Relaxed crystal structures

Ni2Pd6Te (Cmmm), relaxed in r2SCAN:
{"group": "Cmmm", "cell": {"a": 3.93, "b": 18.512, "c": 3.881}, "sites": [["Te", "2a", 0, 0, 0], ["Pd", "4j", 0, 0.0995, 0.5], ["Pd", "4i", 0, 0.4011, 0], ["Pd", "4i", 0, 0.2018, 0], ["Ni", "4j", 0, 0.2953, 0.5]]}

Ni4Pd4Te (I4/mmm), relaxed in r2SCAN:
{"group": "I4/mmm", "cell": {"a": 8.092, "c": 3.829}, "sites": [["Te", "2a", 0, 0, 0], ["Pd", "8h", 0.329, 0.329, 0], ["Ni", "8i", 0.3553, 0, 0]]}

Pd5Te (P6322), relaxed in PBEsol:
{"group": "P6_322", "cell": {"a": 4.852, "c": 9.15}, "sites": [["Te", "2c", "1/3", "2/3", 0.25], ["Pd", "2b", 0, 0, 0.25], ["Pd", "2d", "1/3", "2/3", 0.75], ["Pd", "6g", 0.3305, 0, 0]]}

Ni3Pd13Te2 (P321), relaxed in r2SCAN:
{"group": "P321", "cell": {"a": 4.831, "c": 13.507}, "sites": [["Ni", "3e", 0.3075, 0, 0], ["Pd", "6g", 0.667, 0.0015, 0.1495], ["Te", "2d", "1/3", "2/3", 0.3327], ["Pd", "2d", "1/3", "2/3", 0.6761], ["Pd", "2c", 0, 0, 0.3237], ["Pd", "3f", 0.3301, 0, 0.5]]}

Ni2Pd6Te (C2/m), relaxed in r2SCAN:
{"group": "C2/m", "cell": {"a": 8.731, "b": 4.075, "c": 8.09, "beta": 111.32}, "sites": [["Te", "2a", 0, 0, 0], ["Pd", "4i", 0.3452, 0, 0.119], ["Pd", "4i", 0.6994, 0, 0.2557], ["Pd", "4i", 0.0329, 0, 0.3524], ["Ni", "4i", 0.3524, 0, 0.4479]]}

Ni2Pd7Te (C2/m), relaxed in r2SCAN:
{"group": "C2/m", "cell": {"a": 8.446, "b": 3.973, "c": 8.913, "beta": 87.52}, "sites": [["Te", "2a", 0, 0, 0], ["Pd", "4i", 0.3039, 0, 0.1076], ["Pd", "4i", 0.6068, 0, 0.2147], ["Pd", "4i", 0.9021, 0, 0.318], ["Ni", "4i", 0.2022, 0, 0.406], ["Pd", "2d", 0, 0.5, 0.5]]}

Pd5Te (C2/m), relaxed in PBEsol:
{"group": "C2/m", "cell": {"a": 4.838, "b": 8.332, "c": 9.455, "beta": 98.08}, "sites": [["Te", "4i", 0.247, 0, 0.1532], ["Pd", "8j", 0.2289, 0.3329, 0.126], ["Pd", "4i", 0.6374, 0, 0.3785], ["Pd", "8j", 0.6293, 0.3313, 0.3788]]}

Ni3Pd13Te2 (C2/m), relaxed in PBEsol:
{"group": "C2/m", "cell": {"a": 4.77, "b": 8.309, "c": 13.311, "beta": 89.66}, "sites": [["Ni", "2a", 0, 0, 0], ["Ni", "4g", 0, 0.3348, 0], ["Pd", "4i", 0.3312, 0, 0.1511], ["Pd", "8j", 0.3321, 0.3326, 0.1501], ["Te", "4i", 0.6562, 0, 0.3277], ["Pd", "8j", 0.6583, 0.3337, 0.3249], ["Pd", "2c", 0, 0, 0.5], ["Pd", "4h", 0, 0.3319, 0.5]]}

Ni2Pd7Te (C2/m), relaxed in PBEsol:
{"group": "C2/m", "cell": {"a": 4.747, "b": 8.274, "c": 22.155, "beta": 94.6}, "sites": [["Pd", "2a", 0, 0, 0], ["Pd", "4g", 0, 0.3334, 0], ["Ni", "4i", 0.7018, 0, 0.0917], ["Ni", "8j", 0.6985, 0.3337, 0.0916], ["Pd", "4i", 0.4002, 0, 0.183], ["Pd", "8j", 0.3987, 0.3326, 0.1833], ["Te", "4i", 0.1074, 0, 0.2904], ["Pd", "8j", 0.1045, 0.3339, 0.2885], ["Pd", "4i", 0.801, 0, 0.3944], ["Pd", "8j", 0.802, 0.332, 0.3946], ["Te", "2d", 0, 0.5, 0.5], ["Pd", "4h", 0, 0.1657, 0.5]]}

Ni2Pd7Te (P-3), relaxed in PBEsol:
{"group": "P-3", "cell": {"a": 4.758, "c": 22.116}, "sites": [["Pd", "1a", 0, 0, 0], ["Pd", "2d", "1/3", "2/3", -0.0007], ["Ni", "6g", 0.3325, -0.0033, 0.0916], ["Pd", "6g", 0.6678, 0.0013, 0.1831], ["Te", "2d", "1/3", "2/3", 0.2896], ["Pd", "2d", "1/3", "2/3", 0.7116], ["Pd", "2c", 0, 0, 0.2882], ["Pd", "6g", 0.3355, 0.0026, 0.3944], ["Te", "1b", 0, 0, 0.5], ["Pd", "2d", "1/3", "2/3", 0.5]]}

Ni3Pd13Te2 (C2/m), relaxed in r2SCAN:
{"group": "C2/m", "cell": {"a": 4.821, "b": 8.372, "c": 13.525, "beta": 89.45}, "sites": [["Ni", "2a", 0, 0, 0], ["Ni", "4g", 0, 0.3353, 0], ["Pd", "4i", 0.3281, 0, 0.1493], ["Pd", "8j", 0.3307, 0.3317, 0.1477], ["Te", "4i", 0.6496, 0, 0.3348], ["Pd", "8j", 0.6499, 0.3335, 0.323], ["Pd", "2c", 0, 0, 0.5], ["Pd", "4h", 0, 0.3308, 0.5]]}

Ni3Pd13Te2 (P4/mmm), relaxed in r2SCAN:
{"group": "P4/mmm", "cell": {"a": 3.947, "c": 18.437}, "sites": [["Ni", "1c", 0.5, 0.5, 0], ["Pd", "1a", 0, 0, 0], ["Pd", "4i", 0, 0.5, 0.1015], ["Te", "2g", 0, 0, 0.2005], ["Pd", "4i", 0, 0.5, 0.2981], ["Pd", "2g", 0, 0, 0.3987], ["Ni", "2h", 0.5, 0.5, 0.4019], ["Pd", "2e", 0, 0.5, 0.5]]}
